Relaxed point defects in Ta5Mo4Fe (P4/mmm)

Each is one defect in a periodic cell, named by the atoms that it adds and removes. Nearby atoms may have rearranged, and its site needn't be the most stable one. Unless it was free, the lattice is the bulk crystal's, which may come from another functional.

Nb in place of one Ta atom (Fe16Mo64NbTa79), relaxed in r2SCAN:
160
Lattice="6.3975 6.3975 0 6.3975 -6.3975 0 0 0 -31.739" pbc="T T T"
Mo 4.799 -4.799 -30.124
Mo 1.598 -1.598 -30.124
Mo 4.798 -1.6 -30.125
Mo 7.997 -1.6 -30.125
Mo 1.598 1.598 -30.124
Mo 4.798 1.6 -30.125
Mo 7.997 1.6 -30.125
Mo 4.799 4.799 -30.124
Ta 3.199 -3.199 -28.503
Ta 6.397 -3.193 -28.503
Nb 0 0 -28.504
Ta 3.205 0 -28.503
Ta 6.397 0 -28.502
Ta 9.59 0 -28.503
Ta 3.199 3.199 -28.503
Ta 6.397 3.193 -28.503
Mo 4.8 -4.8 -26.887
Mo 1.598 -1.598 -26.887
Mo 4.798 -1.6 -26.884
Mo 7.997 -1.6 -26.884
Mo 1.598 1.598 -26.887
Mo 4.798 1.6 -26.884
Mo 7.997 1.6 -26.884
Mo 4.8 4.8 -26.887
Ta 3.199 -3.199 -25.31
Ta 6.397 -3.2 -25.31
Ta 0 0 -25.3
Ta 3.197 0 -25.31
Ta 6.397 0 -25.308
Ta 9.598 0 -25.31
Ta 3.199 3.199 -25.31
Ta 6.397 3.2 -25.31
Fe 4.798 -4.798 -23.804
Fe 1.6 -1.6 -23.804
Fe 4.798 -1.6 -23.804
Fe 7.997 -1.6 -23.804
Fe 1.6 1.6 -23.804
Fe 4.798 1.6 -23.804
Fe 7.997 1.6 -23.804
Fe 4.798 4.798 -23.804
Ta 3.199 -3.199 -22.299
Ta 6.397 -3.198 -22.299
Ta 0 0 -22.297
Ta 3.199 0 -22.299
Ta 6.397 0 -22.299
Ta 9.596 0 -22.299
Ta 3.199 3.199 -22.299
Ta 6.397 3.198 -22.299
Mo 4.798 -4.798 -20.723
Mo 1.599 -1.599 -20.723
Mo 4.798 -1.599 -20.723
Mo 7.997 -1.599 -20.723
Mo 1.599 1.599 -20.723
Mo 4.798 1.599 -20.723
Mo 7.997 1.599 -20.723
Mo 4.798 4.798 -20.723
Ta 3.199 -3.199 -19.105
Ta 6.397 -3.199 -19.105
Ta 0 0 -19.105
Ta 3.199 0 -19.105
Ta 6.397 0 -19.105
Ta 9.596 0 -19.105
Ta 3.199 3.199 -19.105
Ta 6.397 3.199 -19.105
Mo 4.798 -4.798 -17.484
Mo 1.599 -1.599 -17.484
Mo 4.798 -1.599 -17.484
Mo 7.997 -1.599 -17.484
Mo 1.599 1.599 -17.484
Mo 4.798 1.599 -17.484
Mo 7.997 1.599 -17.484
Mo 4.798 4.798 -17.484
Ta 3.199 -3.199 -15.869
Ta 6.397 -3.199 -15.869
Ta 0 0 -15.869
Ta 3.199 0 -15.869
Ta 6.397 0 -15.87
Ta 9.596 0 -15.869
Ta 3.199 3.199 -15.869
Ta 6.397 3.199 -15.869
Mo 4.798 -4.798 -14.255
Mo 1.599 -1.599 -14.255
Mo 4.798 -1.599 -14.255
Mo 7.997 -1.599 -14.255
Mo 1.599 1.599 -14.255
Mo 4.798 1.599 -14.255
Mo 7.997 1.599 -14.255
Mo 4.798 4.798 -14.255
Ta 3.199 -3.199 -12.633
Ta 6.397 -3.199 -12.633
Ta 0 0 -12.633
Ta 3.199 0 -12.633
Ta 6.397 0 -12.633
Ta 9.596 0 -12.633
Ta 3.199 3.199 -12.633
Ta 6.397 3.199 -12.633
Mo 4.798 -4.798 -11.016
Mo 1.599 -1.599 -11.016
Mo 4.798 -1.599 -11.016
Mo 7.997 -1.599 -11.016
Mo 1.599 1.599 -11.016
Mo 4.798 1.599 -11.016
Mo 7.997 1.599 -11.016
Mo 4.798 4.798 -11.016
Ta 3.199 -3.199 -9.44
Ta 6.397 -3.199 -9.44
Ta 0 0 -9.44
Ta 3.199 0 -9.44
Ta 6.397 0 -9.44
Ta 9.596 0 -9.44
Ta 3.199 3.199 -9.44
Ta 6.397 3.199 -9.44
Fe 4.798 -4.798 -7.935
Fe 1.599 -1.599 -7.935
Fe 4.798 -1.599 -7.935
Fe 7.997 -1.599 -7.935
Fe 1.599 1.599 -7.935
Fe 4.798 1.599 -7.935
Fe 7.997 1.599 -7.935
Fe 4.798 4.798 -7.935
Ta 3.199 -3.199 -6.43
Ta 6.397 -3.199 -6.43
Ta 0 0 -6.43
Ta 3.199 0 -6.43
Ta 6.397 0 -6.43
Ta 9.596 0 -6.43
Ta 3.199 3.199 -6.43
Ta 6.397 3.199 -6.43
Mo 4.798 -4.798 -4.854
Mo 1.599 -1.599 -4.854
Mo 4.798 -1.599 -4.854
Mo 7.997 -1.599 -4.854
Mo 1.599 1.599 -4.854
Mo 4.798 1.599 -4.854
Mo 7.997 1.599 -4.854
Mo 4.798 4.798 -4.854
Ta 3.199 -3.199 -3.236
Ta 6.397 -3.199 -3.236
Ta 0 0 -3.237
Ta 3.199 0 -3.236
Ta 6.397 0 -3.236
Ta 9.596 0 -3.236
Ta 3.199 3.199 -3.236
Ta 6.397 3.199 -3.236
Mo 4.798 -4.798 -1.615
Mo 1.6 -1.6 -1.615
Mo 4.798 -1.599 -1.614
Mo 7.997 -1.599 -1.614
Mo 1.6 1.6 -1.615
Mo 4.798 1.599 -1.614
Mo 7.997 1.599 -1.614
Mo 4.798 4.798 -1.615
Ta 3.199 -3.199 0.001
Ta 6.397 -3.199 0
Ta 0 0 -0.007
Ta 3.198 0 0
Ta 6.397 0 0
Ta 9.597 0 0
Ta 3.199 3.199 0.001
Ta 6.397 3.199 0

Nb in place of one Mo atom (Fe16Mo63NbTa80, net moment 0.1 μB), relaxed in r2SCAN:
160
Lattice="6.3975 6.3975 0 6.3975 -6.3975 0 0 0 -31.739" pbc="T T T"
Mo 4.806 -4.798 -30.125
Mo 1.599 -1.592 -30.125
Mo 4.798 -1.599 -30.124
Mo 7.997 -1.607 -30.125
Nb 1.599 1.599 -30.128
Mo 4.791 1.599 -30.125
Mo 7.997 1.599 -30.124
Mo 4.798 4.798 -30.124
Ta 6.38 -3.181 -28.481
Ta 3.216 -0.017 -28.481
Ta 6.402 0.004 -28.501
Ta 9.592 0.004 -28.501
Ta 3.216 3.216 -28.481
Ta 6.402 3.195 -28.501
Ta 9.592 3.195 -28.501
Ta 6.38 6.38 -28.481
Mo 4.798 -1.599 -26.879
Mo 7.997 -1.598 -26.877
Mo 1.599 1.599 -26.888
Mo 4.8 1.599 -26.877
Mo 7.997 1.599 -26.882
Mo 11.194 1.599 -26.877
Mo 4.798 4.798 -26.879
Mo 7.997 4.797 -26.877
Ta 3.198 -3.199 -25.304
Ta 6.398 -3.199 -25.298
Ta 0.001 0.001 -25.298
Ta 3.198 0.001 -25.298
Ta 6.398 0.001 -25.304
Ta 9.596 0.001 -25.304
Ta 3.198 3.198 -25.298
Ta 6.398 3.198 -25.304
Fe 4.798 -4.798 -23.797
Fe 1.599 -1.6 -23.797
Fe 4.798 -1.599 -23.799
Fe 7.997 -1.599 -23.797
Fe 1.599 1.599 -23.801
Fe 4.799 1.599 -23.797
Fe 7.997 1.599 -23.799
Fe 4.798 4.798 -23.799
Ta 3.199 -3.199 -22.295
Ta 6.397 -3.198 -22.293
Ta 0 0 -22.293
Ta 3.199 0 -22.293
Ta 6.398 0 -22.295
Ta 9.596 0 -22.295
Ta 3.199 3.199 -22.293
Ta 6.398 3.199 -22.295
Mo 4.798 -4.798 -20.718
Mo 1.599 -1.6 -20.718
Mo 4.798 -1.599 -20.719
Mo 7.997 -1.599 -20.718
Mo 1.599 1.599 -20.719
Mo 4.798 1.599 -20.718
Mo 7.997 1.599 -20.72
Mo 4.798 4.798 -20.719
Ta 3.199 -3.199 -19.103
Ta 6.397 -3.199 -19.102
Ta 0 0 -19.102
Ta 3.199 0 -19.102
Ta 6.398 0 -19.103
Ta 9.596 0 -19.103
Ta 3.199 3.199 -19.102
Ta 6.398 3.199 -19.103
Mo 4.798 -4.798 -17.482
Mo 1.599 -1.6 -17.482
Mo 4.798 -1.599 -17.482
Mo 7.997 -1.599 -17.482
Mo 1.599 1.599 -17.482
Mo 4.798 1.599 -17.482
Mo 7.997 1.599 -17.482
Mo 4.798 4.798 -17.482
Ta 3.199 -3.199 -15.869
Ta 6.397 -3.199 -15.868
Ta 0 0 -15.868
Ta 3.199 0 -15.868
Ta 6.398 0 -15.869
Ta 9.596 0 -15.869
Ta 3.199 3.199 -15.868
Ta 6.398 3.199 -15.869
Mo 4.798 -4.798 -14.255
Mo 1.599 -1.599 -14.255
Mo 4.798 -1.599 -14.255
Mo 7.997 -1.599 -14.255
Mo 1.599 1.599 -14.255
Mo 4.798 1.599 -14.255
Mo 7.997 1.599 -14.255
Mo 4.798 4.798 -14.255
Ta 3.199 -3.199 -12.634
Ta 6.397 -3.199 -12.635
Ta 0 0 -12.635
Ta 3.199 0 -12.635
Ta 6.397 0 -12.634
Ta 9.596 0 -12.634
Ta 3.199 3.199 -12.635
Ta 6.397 3.199 -12.634
Mo 4.798 -4.798 -11.018
Mo 1.599 -1.599 -11.018
Mo 4.798 -1.599 -11.018
Mo 7.997 -1.599 -11.018
Mo 1.599 1.599 -11.018
Mo 4.798 1.599 -11.018
Mo 7.997 1.599 -11.018
Mo 4.798 4.798 -11.018
Ta 3.199 -3.199 -9.443
Ta 6.398 -3.199 -9.443
Ta 0 0 -9.443
Ta 3.199 0 -9.443
Ta 6.397 0 -9.443
Ta 9.596 0 -9.443
Ta 3.199 3.199 -9.443
Ta 6.397 3.199 -9.443
Fe 4.799 -4.798 -7.939
Fe 1.599 -1.599 -7.939
Fe 4.798 -1.599 -7.939
Fe 7.997 -1.6 -7.939
Fe 1.599 1.599 -7.938
Fe 4.798 1.599 -7.939
Fe 7.997 1.599 -7.939
Fe 4.798 4.798 -7.939
Ta 3.199 -3.199 -6.435
Ta 6.397 -3.198 -6.435
Ta 0 0 -6.435
Ta 3.199 0 -6.435
Ta 6.397 0 -6.435
Ta 9.596 0 -6.435
Ta 3.199 3.199 -6.435
Ta 6.397 3.199 -6.435
Mo 4.797 -4.798 -4.861
Mo 1.599 -1.6 -4.861
Mo 4.798 -1.599 -4.86
Mo 7.997 -1.599 -4.861
Mo 1.599 1.599 -4.854
Mo 4.799 1.599 -4.861
Mo 7.997 1.599 -4.86
Mo 4.798 4.798 -4.86
Ta 6.398 -3.199 -3.246
Ta 0 0 -3.246
Ta 3.199 0 -3.246
Ta 6.398 0.001 -3.242
Ta 9.595 0.001 -3.242
Ta 3.199 3.199 -3.246
Ta 6.398 3.198 -3.242
Ta 9.595 3.198 -3.242
Mo 4.798 -1.599 -1.62
Mo 7.997 -1.598 -1.623
Mo 1.599 1.599 -1.61
Mo 4.8 1.599 -1.623
Mo 7.997 1.599 -1.62
Mo 11.194 1.599 -1.623
Mo 4.798 4.798 -1.62
Mo 7.997 4.797 -1.623
Ta 6.379 -3.181 -0.02
Ta 3.217 -0.018 -0.02
Ta 6.402 0.004 -0.002
Ta 9.592 0.004 -0.002
Ta 3.217 3.217 -0.02
Ta 6.402 3.194 -0.002
Ta 9.592 3.194 -0.002
Ta 6.379 6.379 -0.02

Nb in place of one Fe atom (Fe15Mo64NbTa80, net moment 1.4 μB), relaxed in r2SCAN:
160
Lattice="6.3975 6.3975 0 6.3975 -6.3975 0 0 0 -31.739" pbc="T T T"
Mo 4.798 -1.599 -30.135
Mo 7.997 -1.597 -30.142
Mo 1.599 1.599 -30.139
Mo 4.8 1.599 -30.142
Mo 7.997 1.599 -30.138
Mo 11.193 1.599 -30.142
Mo 4.798 4.798 -30.135
Mo 7.997 4.796 -30.142
Ta 6.395 -3.196 -28.53
Ta 3.201 -0.002 -28.53
Ta 6.4 0.003 -28.514
Ta 9.594 0.003 -28.514
Ta 3.201 3.201 -28.53
Ta 6.4 3.196 -28.514
Ta 9.594 3.196 -28.514
Ta 6.395 6.395 -28.53
Mo 4.798 -1.599 -26.901
Mo 7.997 -1.589 -26.909
Mo 1.599 1.599 -26.924
Mo 4.808 1.599 -26.909
Mo 7.997 1.599 -26.897
Mo 11.186 1.599 -26.909
Mo 4.798 4.798 -26.901
Mo 7.997 4.788 -26.909
Ta 6.365 -3.167 -25.345
Ta 3.231 -0.032 -25.345
Ta 6.406 0.008 -25.31
Ta 9.588 0.008 -25.31
Ta 3.231 3.231 -25.345
Ta 6.406 3.19 -25.31
Ta 9.588 3.19 -25.31
Ta 6.365 6.365 -25.345
Fe 4.797 -4.798 -23.804
Fe 1.599 -1.6 -23.804
Fe 4.798 -1.599 -23.804
Fe 7.997 -1.598 -23.804
Nb 1.599 1.599 -23.804
Fe 4.799 1.599 -23.804
Fe 7.997 1.599 -23.804
Fe 4.798 4.798 -23.804
Ta 6.365 -3.167 -22.263
Ta 3.231 -0.032 -22.263
Ta 6.406 0.008 -22.298
Ta 9.588 0.008 -22.298
Ta 3.231 3.231 -22.263
Ta 6.406 3.19 -22.298
Ta 9.588 3.19 -22.298
Ta 6.365 6.365 -22.263
Mo 4.798 -1.599 -20.708
Mo 7.997 -1.589 -20.699
Mo 1.599 1.599 -20.685
Mo 4.808 1.599 -20.699
Mo 7.997 1.599 -20.712
Mo 11.186 1.599 -20.699
Mo 4.798 4.798 -20.708
Mo 7.997 4.788 -20.699
Ta 6.395 -3.196 -19.079
Ta 3.201 -0.002 -19.079
Ta 6.4 0.003 -19.094
Ta 9.594 0.003 -19.094
Ta 3.201 3.201 -19.079
Ta 6.4 3.196 -19.094
Ta 9.594 3.196 -19.094
Ta 6.395 6.395 -19.079
Mo 4.798 -1.599 -17.474
Mo 7.997 -1.597 -17.466
Mo 1.599 1.599 -17.469
Mo 4.8 1.599 -17.466
Mo 7.997 1.599 -17.471
Mo 11.193 1.599 -17.466
Mo 4.798 4.798 -17.474
Mo 7.997 4.796 -17.466
Ta 3.198 -3.199 -15.857
Ta 6.397 -3.198 -15.855
Ta 0 0 -15.855
Ta 3.199 0 -15.855
Ta 6.398 0.001 -15.857
Ta 9.596 0.001 -15.857
Ta 3.199 3.199 -15.855
Ta 6.398 3.198 -15.857
Mo 4.798 -4.798 -14.244
Mo 1.599 -1.6 -14.244
Mo 4.798 -1.599 -14.246
Mo 7.997 -1.599 -14.244
Mo 1.599 1.599 -14.244
Mo 4.799 1.599 -14.244
Mo 7.997 1.599 -14.245
Mo 4.798 4.798 -14.246
Ta 3.199 -3.199 -12.626
Ta 6.397 -3.199 -12.625
Ta 0 0 -12.625
Ta 3.199 0 -12.625
Ta 6.397 0 -12.626
Ta 9.596 0 -12.626
Ta 3.199 3.199 -12.625
Ta 6.397 3.199 -12.626
Mo 4.798 -4.798 -11.01
Mo 1.599 -1.599 -11.01
Mo 4.798 -1.599 -11.011
Mo 7.997 -1.599 -11.01
Mo 1.599 1.599 -11.01
Mo 4.798 1.599 -11.01
Mo 7.997 1.599 -11.011
Mo 4.798 4.798 -11.011
Ta 3.199 -3.198 -9.437
Ta 6.398 -3.199 -9.437
Ta 0 0 -9.437
Ta 3.199 0 -9.437
Ta 6.397 0 -9.437
Ta 9.597 0 -9.437
Ta 3.199 3.199 -9.437
Ta 6.397 3.199 -9.437
Fe 4.799 -4.798 -7.935
Fe 1.599 -1.599 -7.935
Fe 4.798 -1.599 -7.935
Fe 7.997 -1.6 -7.935
Fe 1.599 1.599 -7.935
Fe 4.798 1.599 -7.935
Fe 7.997 1.599 -7.935
Fe 4.798 4.798 -7.935
Ta 3.199 -3.198 -6.432
Ta 6.398 -3.199 -6.432
Ta 0 0 -6.432
Ta 3.199 0 -6.432
Ta 6.397 0 -6.432
Ta 9.597 0 -6.432
Ta 3.199 3.199 -6.432
Ta 6.397 3.199 -6.432
Mo 4.798 -4.798 -4.859
Mo 1.599 -1.599 -4.859
Mo 4.798 -1.599 -4.859
Mo 7.997 -1.599 -4.859
Mo 1.599 1.599 -4.859
Mo 4.798 1.599 -4.859
Mo 7.997 1.599 -4.859
Mo 4.798 4.798 -4.859
Ta 3.199 -3.199 -3.244
Ta 6.397 -3.199 -3.244
Ta 0 0 -3.244
Ta 3.199 0 -3.244
Ta 6.397 0 -3.244
Ta 9.596 0 -3.244
Ta 3.199 3.199 -3.244
Ta 6.397 3.199 -3.244
Mo 4.798 -4.798 -1.625
Mo 1.599 -1.6 -1.625
Mo 4.798 -1.599 -1.623
Mo 7.997 -1.599 -1.625
Mo 1.599 1.599 -1.625
Mo 4.799 1.599 -1.625
Mo 7.997 1.599 -1.624
Mo 4.798 4.798 -1.623
Ta 3.198 -3.199 -0.012
Ta 6.397 -3.198 -0.015
Ta 0 0 -0.015
Ta 3.199 0 -0.015
Ta 6.398 0.001 -0.012
Ta 9.596 0.001 -0.012
Ta 3.199 3.199 -0.015
Ta 6.398 3.198 -0.012
